Relaxed structures: Pnma PtGe(001) on Fm-3m MgO(100)

4 cells of PtGe(001) on 10 of MgO(100), with [100] along [011]; the film is strained by +2.8% and −0.4% in the plane and −1.2% along its normal. The learned potential PET-MAD placed the film on the substrate, for up to three pairs of terminations. DFT then relaxed up to 6 Å on each side of the interface, with the rest of the substrate held and the rest of the film rigid, and the same atoms of each slab alone.

The interface (32 Ge, 90 Mg, 90 O and 32 Pt atoms), relaxed in r2SCAN+rVV10:
244
Lattice="5.9181 0 0 0 14.7953 0 0 0 43.2" pbc="T T F"
Mg 2.956 0 6.724
Mg 5.915 0 6.724
O 1.477 1.479 6.708
O 4.436 1.479 6.708
Mg 2.956 2.959 6.724
Mg 5.915 2.959 6.724
O 1.477 4.438 6.708
O 4.436 4.438 6.708
Mg 2.956 5.918 6.724
Mg 5.915 5.918 6.724
O 1.477 7.398 6.708
O 4.436 7.398 6.708
Mg 2.956 8.877 6.724
Mg 5.915 8.877 6.724
O 1.477 10.357 6.708
O 4.436 10.357 6.708
Mg 2.956 11.836 6.724
Mg 5.915 11.836 6.724
O 1.477 13.316 6.708
O 4.436 13.316 6.708
O 2.956 -0.001 8.831
O 5.915 -0.001 8.831
Mg 1.477 1.479 8.812
Mg 4.436 1.479 8.812
O 2.956 2.958 8.831
O 5.915 2.958 8.831
Mg 1.477 4.438 8.812
Mg 4.436 4.438 8.812
O 2.956 5.918 8.831
O 5.915 5.918 8.831
Mg 1.477 7.398 8.812
Mg 4.436 7.398 8.812
O 2.956 8.877 8.831
O 5.915 8.877 8.831
Mg 1.477 10.357 8.812
Mg 4.436 10.357 8.812
O 2.956 11.836 8.831
O 5.915 11.836 8.831
Mg 1.477 13.316 8.812
Mg 4.436 13.316 8.812
Mg 2.957 0 10.907
Mg 5.916 0 10.907
O 1.478 1.479 10.924
O 4.437 1.479 10.924
Mg 2.957 2.959 10.907
Mg 5.916 2.959 10.907
O 1.478 4.438 10.924
O 4.437 4.438 10.924
Mg 2.957 5.918 10.907
Mg 5.916 5.918 10.907
O 1.478 7.397 10.924
O 4.437 7.397 10.924
Mg 2.957 8.877 10.907
Mg 5.916 8.877 10.907
O 1.478 10.356 10.924
O 4.437 10.356 10.924
Mg 2.957 11.836 10.907
Mg 5.916 11.836 10.907
O 1.478 13.315 10.924
O 4.437 13.315 10.924
O 0 0 13.007
O 2.959 0 13.007
Mg 1.48 1.479 13.007
Mg 4.439 1.479 13.007
O 0 2.959 13.007
O 2.959 2.959 13.007
Mg 1.48 4.439 13.007
Mg 4.439 4.439 13.007
O 0 5.918 13.007
O 2.959 5.918 13.007
Mg 1.48 7.398 13.007
Mg 4.439 7.398 13.007
O 0 8.877 13.007
O 2.959 8.877 13.007
Mg 1.48 10.357 13.007
Mg 4.439 10.357 13.007
O 0 11.836 13.007
O 2.959 11.836 13.007
Mg 1.48 13.316 13.007
Mg 4.439 13.316 13.007
Mg 0 0 15.099
Mg 2.959 0 15.099
O 1.48 1.479 15.099
O 4.439 1.479 15.099
Mg 0 2.959 15.099
Mg 2.959 2.959 15.099
O 1.48 4.439 15.099
O 4.439 4.439 15.099
Mg 0 5.918 15.099
Mg 2.959 5.918 15.099
O 1.48 7.398 15.099
O 4.439 7.398 15.099
Mg 0 8.877 15.099
Mg 2.959 8.877 15.099
O 1.48 10.357 15.099
O 4.439 10.357 15.099
Mg 0 11.836 15.099
Mg 2.959 11.836 15.099
O 1.48 13.316 15.099
O 4.439 13.316 15.099
O 0 0 17.191
O 2.959 0 17.191
Mg 1.48 1.479 17.191
Mg 4.439 1.479 17.191
O 0 2.959 17.191
O 2.959 2.959 17.191
Mg 1.48 4.439 17.191
Mg 4.439 4.439 17.191
O 0 5.918 17.191
O 2.959 5.918 17.191
Mg 1.48 7.398 17.191
Mg 4.439 7.398 17.191
O 0 8.877 17.191
O 2.959 8.877 17.191
Mg 1.48 10.357 17.191
Mg 4.439 10.357 17.191
O 0 11.836 17.191
O 2.959 11.836 17.191
Mg 1.48 13.316 17.191
Mg 4.439 13.316 17.191
O 1.478 1.464 19.281
O 4.438 1.46 19.283
Mg 0.001 2.955 19.277
Mg 2.957 2.956 19.276
O 1.479 4.439 19.263
O 4.438 4.44 19.263
Mg 0.001 5.923 19.278
Mg 2.957 5.921 19.277
O 1.478 7.413 19.284
O 4.438 7.417 19.287
Mg 0 8.881 19.303
Mg 2.957 8.88 19.301
O 1.477 10.367 19.308
O 4.437 10.368 19.326
Mg 2.958 11.836 19.309
Mg 5.915 11.836 19.311
O 1.478 13.304 19.306
O 4.437 13.302 19.323
Mg 0 14.791 19.3
Mg 2.957 14.792 19.299
O 2.959 2.955 21.336
O 5.916 2.951 21.337
Mg 1.479 4.437 21.346
Mg 4.437 4.437 21.339
O 2.958 5.923 21.34
O 5.917 5.927 21.341
Mg 1.483 1.49 21.385
Mg 4.431 1.487 21.373
Mg 1.484 7.386 21.392
Mg 4.43 7.389 21.379
O 0.018 8.892 21.429
O 2.937 8.888 21.426
Mg 1.486 10.35 21.404
Mg 1.486 13.323 21.4
Mg 4.423 13.32 21.447
O 0.016 14.778 21.419
O 2.939 14.783 21.418
Mg 4.423 10.352 21.452
O 0.033 11.836 21.49
O 2.921 11.836 21.485
O 4.433 1.53 23.428
Mg 2.98 3.006 23.447
Mg 5.889 3.001 23.438
O 1.481 4.437 23.374
O 4.437 4.435 23.402
Mg 5.885 5.867 23.44
O 4.432 7.345 23.433
Mg 5.851 0.095 23.519
O 1.486 1.519 23.476
Mg 2.983 5.861 23.453
O 1.487 7.35 23.504
Mg 5.848 8.785 23.53
O 4.428 10.326 23.499
O 4.428 13.351 23.495
Mg 3.017 0.099 23.59
Mg 3.02 8.781 23.605
Mg 5.82 11.84 23.596
Mg 3.05 11.841 23.704
O 1.492 10.312 23.798
O 1.492 13.368 23.793
Ge 1.264 10.094 25.769
Ge 1.266 13.629 25.766
Ge 1.317 2.545 25.898
Ge 1.31 6.415 25.878
Pt 5.51 0.754 26.47
Pt 5.516 4.47 26.459
Pt 5.506 8.19 26.472
Pt 5.49 11.867 26.489
Pt 2.542 0.668 26.922
Pt 2.547 4.483 26.906
Pt 2.543 8.269 26.926
Pt 2.546 11.863 26.939
Ge 4.306 2.612 27.547
Ge 4.309 6.33 27.552
Ge 4.309 10.027 27.598
Ge 4.309 13.711 27.593
Ge 0.758 0.77 28.729
Ge 0.755 4.473 28.7
Ge 0.759 8.175 28.733
Ge 0.762 11.87 28.755
Pt 2.548 2.603 29.307
Pt 2.547 6.338 29.311
Pt 2.535 10.031 29.347
Pt 2.536 13.701 29.344
Pt 5.517 2.635 29.984
Pt 5.516 6.314 29.985
Pt 5.502 10.015 29.993
Pt 5.502 13.731 29.991
Ge 3.662 0.775 30.636
Ge 3.659 4.47 30.625
Ge 3.663 8.166 30.638
Ge 3.666 11.868 30.646
Ge 1.428 2.613 31.691
Ge 1.428 6.311 31.691
Ge 1.428 10.01 31.691
Ge 1.428 13.709 31.691
Pt 5.492 0.782 32.33
Pt 5.492 4.481 32.33
Pt 5.492 8.18 32.33
Pt 5.492 11.879 32.33
Pt 2.517 0.766 32.996
Pt 2.517 4.465 32.996
Pt 2.517 8.164 32.996
Pt 2.517 11.862 32.996
Ge 4.352 2.626 33.61
Ge 4.352 6.325 33.61
Ge 4.352 10.024 33.61
Ge 4.352 13.723 33.61
Ge 0.731 0.77 34.773
Ge 0.731 4.469 34.773
Ge 0.731 8.168 34.773
Ge 0.731 11.867 34.773
Pt 2.52 2.617 35.307
Pt 2.52 6.316 35.307
Pt 2.52 10.015 35.307
Pt 2.52 13.714 35.307
Pt 5.4 2.62 35.876
Pt 5.4 6.319 35.876
Pt 5.4 10.018 35.876
Pt 5.4 13.717 35.876
Ge 3.71 0.768 36.546
Ge 3.71 4.467 36.546
Ge 3.71 8.166 36.546
Ge 3.71 11.864 36.546

The strained slab of Pnma PtGe(001) alone (32 Ge and 32 Pt atoms), relaxed in r2SCAN+rVV10:
64
Lattice="5.9181 0 0 0 14.7953 0 0 0 24" pbc="T T F"
Ge 1.343 2.614 6.441
Ge 1.343 10.011 6.442
Ge 0.768 6.311 6.531
Ge 0.768 13.709 6.531
Pt 5.477 1.094 7.462
Pt 5.475 4.132 7.464
Pt 5.477 8.491 7.462
Pt 5.475 11.53 7.463
Pt 2.385 0.417 7.809
Pt 2.385 4.805 7.809
Pt 2.385 7.815 7.809
Pt 2.385 12.202 7.809
Ge 3.614 2.611 7.978
Ge 3.615 10.009 7.978
Ge 4.385 6.312 8.381
Ge 4.385 13.71 8.381
Ge 0.701 0.799 9.626
Ge 0.7 4.434 9.626
Ge 0.701 8.196 9.626
Ge 0.7 11.832 9.626
Pt 2.543 2.611 10.245
Pt 2.543 10.009 10.245
Pt 2.48 6.31 10.275
Pt 2.48 13.708 10.275
Pt 5.456 6.318 10.844
Pt 5.456 13.716 10.844
Pt 5.51 2.62 10.935
Pt 5.51 10.017 10.935
Ge 3.651 0.766 11.511
Ge 3.651 4.46 11.511
Ge 3.651 8.164 11.511
Ge 3.651 11.858 11.511
Ge 1.39 2.606 12.592
Ge 1.39 6.305 12.592
Ge 1.39 10.004 12.592
Ge 1.39 13.703 12.592
Pt 5.453 0.776 13.232
Pt 5.453 4.475 13.232
Pt 5.453 8.174 13.232
Pt 5.453 11.873 13.232
Pt 2.478 0.759 13.898
Pt 2.478 4.458 13.898
Pt 2.478 8.157 13.898
Pt 2.478 11.856 13.898
Ge 4.313 2.62 14.512
Ge 4.313 6.319 14.512
Ge 4.313 10.017 14.512
Ge 4.313 13.716 14.512
Ge 0.693 0.764 15.674
Ge 0.693 4.463 15.674
Ge 0.693 8.162 15.674
Ge 0.693 11.86 15.674
Pt 2.482 2.611 16.209
Pt 2.482 6.31 16.209
Pt 2.482 10.009 16.209
Pt 2.482 13.708 16.209
Pt 5.361 2.614 16.778
Pt 5.361 6.313 16.778
Pt 5.361 10.012 16.778
Pt 5.361 13.711 16.778
Ge 3.672 0.762 17.448
Ge 3.672 4.46 17.448
Ge 3.672 8.159 17.448
Ge 3.672 11.858 17.448
